Relaxed point defects in Ti8C3N4 (I4/mmm)

Each is one defect in a periodic cell, named by the atoms that it adds and removes. Nearby atoms may have rearranged, and its site needn't be the most stable one. Unless it was free, the lattice is the bulk crystal's, which may come from another functional.

Cu in place of one Ti atom (C18CuN24Ti47), relaxed in r2SCAN:
90
Lattice="-6.0361 0 8.5194 -6.0361 0 -8.5194 3.018 -9.0541 4.2597" pbc="T T T"
Cu -6.036 0 -6.347
Ti -4.568 -4.564 -4.261
C -6.038 -3.009 -4.274
Ti -7.498 -1.461 -4.292
Ti -4.574 -1.461 -4.295
C -3.025 0 -4.268
C -3.017 -6.051 -4.247
C -6.037 0 -4.238
Ti -6.073 -6.002 -2.201
Ti -6.032 0 -2.169
N -4.594 -7.479 -2.124
Ti -3.018 -6.053 -2.125
N -4.526 -4.522 -2.138
N -1.508 -4.522 -2.129
Ti -6.038 -2.996 -2.145
Ti -3.016 -3.008 -2.069
N -7.545 -1.501 -2.142
N -4.527 -1.506 -2.144
N -1.51 -1.508 -2.127
Ti -9.052 0 -2.13
Ti -3.021 0 -2.13
Ti -4.48 -7.593 -0.033
Ti -1.556 -7.593 -0.035
C -3.02 -6.046 -0.014
Ti -7.578 -4.491 -0.011
Ti -4.496 -4.491 -0.017
Ti -1.55 -4.49 -0.001
C -9.048 -3.019 0
C -6.037 -3.019 -0.002
C -3.024 -3.021 -0.002
C 0.001 -3.003 0.013
Ti -10.52 -1.548 0.043
Ti -7.579 -1.545 0.003
Ti -4.493 -1.546 0.002
Ti -1.553 -1.549 0.043
C -9.068 0 0.016
C -3.005 0 0.016
N -7.543 -7.551 2.134
N -4.527 -7.553 2.118
N -1.509 -7.548 2.116
N 1.508 -7.546 2.132
Ti -9.052 -6.054 2.14
Ti -3.02 -6.058 2.115
N -7.537 -4.544 2.13
N -4.536 -4.544 2.121
N -1.508 -4.532 2.122
N 1.51 -4.532 2.13
Ti -9.016 -3.056 2.062
Ti -3.055 -3.052 2.058
Ti -6.037 -3.018 2.124
Ti 0 -3.001 2.135
N -10.498 -1.575 2.138
N -1.576 -1.575 2.135
N -7.543 -1.51 2.133
N -4.528 -1.51 2.131
Ti -9.067 0 2.134
Ti -3.006 0 2.136
Ti -6.038 -6.038 2.195
Ti 0.002 -6.046 2.191
Ti -6.036 0 2.192
Ti -4.56 -4.563 4.248
Ti -1.478 -4.563 4.243
Ti -7.502 -7.506 4.303
Ti -4.561 -7.509 4.262
Ti -1.475 -7.509 4.262
Ti 1.465 -7.505 4.303
C -6.03 -6.035 4.26
C -3.019 -6.036 4.257
C -0.006 -6.033 4.257
Ti -7.502 -4.565 4.265
C -6.034 -3.015 4.261
Ti -7.503 -1.468 4.26
Ti -4.568 -1.468 4.261
C -6.036 0 4.265
C -3.012 0 4.251
Ti -5.998 -5.999 6.322
Ti -6.039 0 6.347
N -7.48 -7.479 6.397
N -4.525 -7.544 6.393
N -1.51 -7.544 6.391
Ti -3.019 -6.036 6.384
N -4.519 -4.51 6.389
N -1.518 -4.51 6.38
Ti -6.034 -3 6.4
N -4.525 -1.503 6.393
Ti -3.02 -3.017 6.455
Ti -4.485 -7.586 8.519
Ti -1.55 -7.586 8.521
C -3.016 -6.039 8.521
Ti -4.484 -4.489 8.525

Cu in place of one C atom (C17CuN24Ti48), relaxed in r2SCAN:
90
Lattice="-6.0361 0 8.5194 -6.0361 0 -8.5194 3.018 -9.0541 4.2597" pbc="T T T"
Ti -4.678 -4.436 -4.26
C -6.073 -2.999 -4.262
Ti -7.506 -1.463 -4.264
Ti -4.566 -1.459 -4.263
Ti -6.026 -6.034 -2.208
Ti -6.038 -0.003 -2.193
Ti -3.02 -9.038 -2.076
N -4.532 -7.548 -2.127
N -4.531 -4.521 -2.126
Ti -6.05 -3.008 -2.113
Ti -3.02 -3.031 -2.076
N -7.542 -1.507 -2.129
N -4.53 -1.511 -2.133
Ti -9.035 -0.008 -2.144
Ti -3.032 -0.003 -2.144
Ti -3.013 -6.034 -1.956
C -3.018 -9.052 0.001
C -6.033 -9.048 0.001
Ti -4.493 -7.592 0.008
Ti -1.538 -7.597 0.005
C -3.015 -6.034 0.034
Ti -7.574 -4.477 -0.006
Ti -4.493 -4.477 0.008
Ti -1.538 -4.472 0.005
C -9.048 -3.017 0.001
C -6.033 -3.021 0.001
C -3.018 -3.017 0.001
Ti -10.519 -1.556 0.006
Ti -7.578 -1.552 0.006
Ti -4.489 -1.552 -0.004
Ti -1.548 -1.556 -0.004
C -9.011 -0.016 0.004
C -3.055 -0.016 -0.002
Ti -9.053 -6.034 1.958
N 1.504 -7.55 2.127
N -7.535 -7.548 2.129
N -4.52 -7.543 2.129
N -1.51 -7.545 2.128
Ti -3.013 -6.034 2.134
N -7.536 -4.521 2.128
N -4.52 -4.526 2.129
N -1.51 -4.524 2.128
N 1.504 -4.52 2.127
Ti -9.046 -3.031 2.078
Ti -6.017 -3.007 2.116
Ti -3.02 -3.012 2.067
Ti -0.014 -3.012 2.115
N -10.56 -1.508 2.131
N -7.537 -1.51 2.135
N -4.524 -1.507 2.131
N -1.511 -1.504 2.127
Ti -9.034 -0.003 2.146
Ti -3.032 -0.008 2.146
Ti -6.041 -6.034 2.21
Ti 0.01 -6.035 2.207
Ti -6.028 -0.003 2.195
Ti -7.389 -7.633 4.262
Ti 1.358 -7.633 4.259
Ti -4.539 -7.501 4.262
Ti -1.491 -7.501 4.259
Cu -9.051 -6.035 4.261
C -6.019 -6.035 4.262
C -3.015 -6.034 4.261
C -0.012 -6.035 4.26
Ti -4.539 -4.568 4.262
Ti -1.491 -4.567 4.26
Ti -7.389 -4.436 4.262
C -5.993 -2.999 4.264
Ti -7.501 -1.459 4.265
Ti -4.56 -1.463 4.266
C -9.051 -0.004 4.261
Ti -6.04 -6.035 6.314
N -7.535 -7.55 6.394
N -4.52 -7.545 6.393
N -1.511 -7.543 6.392
Ti -3.017 -6.034 6.387
N -7.535 -4.52 6.394
N -4.52 -4.525 6.393
N -1.511 -4.525 6.392
Ti -6.017 -3.012 6.406
N -7.543 -1.508 6.391
N -4.519 -1.504 6.394
Ti -3.01 -3.012 6.454
C -3.012 -9.052 8.52
Ti -4.492 -7.597 8.516
Ti -1.538 -7.592 8.514
C -3.015 -6.034 8.487
Ti -4.492 -4.472 8.516
C -6.033 -3.011 8.52
Ti -3.01 -9.038 10.597

Cu in place of one N atom (C18CuN23Ti48), relaxed in r2SCAN:
90
Lattice="-6.0361 0 8.5194 -6.0361 0 -8.5194 3.018 -9.0541 4.2597" pbc="T T T"
N -4.532 -1.535 -6.384
Ti -6.176 -0.149 -6.332
Ti -4.571 -4.568 -4.277
C -6.037 -3.028 -4.254
Ti -4.576 -1.462 -4.262
C -3.022 0.001 -4.258
Ti -7.527 -1.491 -4.223
C -6.052 -0.018 -4.242
Ti -6.055 -6.054 -2.189
Ti -6.06 -0.02 -2.173
N -4.553 -7.551 -2.123
Cu -1.509 -7.545 -2.13
Ti -3.149 -5.906 -2.129
N -7.538 -4.526 -2.126
N -4.556 -4.498 -2.131
Ti -6.037 -3.018 -2.127
Ti -3.005 -3.003 -2.066
N -7.545 -1.516 -2.123
N -4.527 -1.514 -2.124
Ti -9.042 -0.007 -2.137
Ti -3.008 -0.02 -2.123
Ti -4.479 -7.596 -0.005
C -3.014 -6.041 0
Ti -7.585 -4.486 -0.002
Ti -4.489 -4.484 0.019
Ti -1.544 -4.507 -0.011
C -9.055 -3.013 0.001
C -6.036 -3.018 0
C -3.017 -3.023 -0.001
C 0 -3.018 0
Ti -7.583 -1.552 -0.019
Ti -4.487 -1.55 0.002
Ti -1.555 -1.559 -0.011
Ti -10.528 -1.529 0.011
C -3.015 -0.004 0.006
Ti -1.547 -7.587 0.2
N -7.534 -7.527 2.077
N -4.527 -7.545 2.13
N 1.509 -7.545 2.13
Ti -9.064 -6.016 2.123
Ti -3.03 -6.029 2.137
N -7.545 -4.522 2.124
N -4.527 -4.52 2.123
N -1.508 -4.537 2.132
N 1.507 -4.531 2.13
Ti -9.067 -3.033 2.066
Ti -6.035 -3.018 2.127
Ti -3.008 -3.022 2.063
Ti -0.001 -3.039 2.137
N -7.516 -1.538 2.131
N -4.534 -1.51 2.126
Ti -8.923 -0.13 2.129
Ti -3.035 -0.001 2.134
N -1.52 -7.563 2.183
Ti -6.012 -6.016 2.173
Ti 0.008 -6.032 2.203
N -1.549 -1.553 2.151
Ti -7.507 -7.504 4.059
C -6.02 -6.018 4.242
Ti -4.546 -4.545 4.223
C -6.04 -9.049 4.26
Ti -4.575 -7.494 4.265
Ti -1.466 -7.51 4.252
Ti 1.486 -7.514 4.272
C -9.05 -6.037 4.258
C -3.012 -6.032 4.261
C 0 -6.043 4.265
Ti -7.497 -4.574 4.262
Ti -1.47 -4.571 4.264
C -6.035 -3.008 4.254
Ti -7.501 -1.468 4.277
Ti -4.566 -1.465 4.256
C -3.024 -0.004 4.258
Ti -5.896 -5.888 6.332
Ti -6.044 -0.004 6.317
Ti -2.999 -9.036 6.449
N -4.501 -7.539 6.382
N -1.509 -7.545 6.39
Ti -3.001 -6.035 6.386
N -7.54 -4.502 6.384
N -4.487 -4.483 6.368
Ti -6.035 -2.997 6.382
N -7.543 -1.505 6.39
N -4.528 -1.499 6.387
Ti -3.028 -3.014 6.457
C -3.018 -9.047 8.514
Ti -4.504 -7.576 8.507
Ti -1.552 -7.58 8.527
C -3.021 -6.032 8.513
Ti -4.481 -4.477 8.531
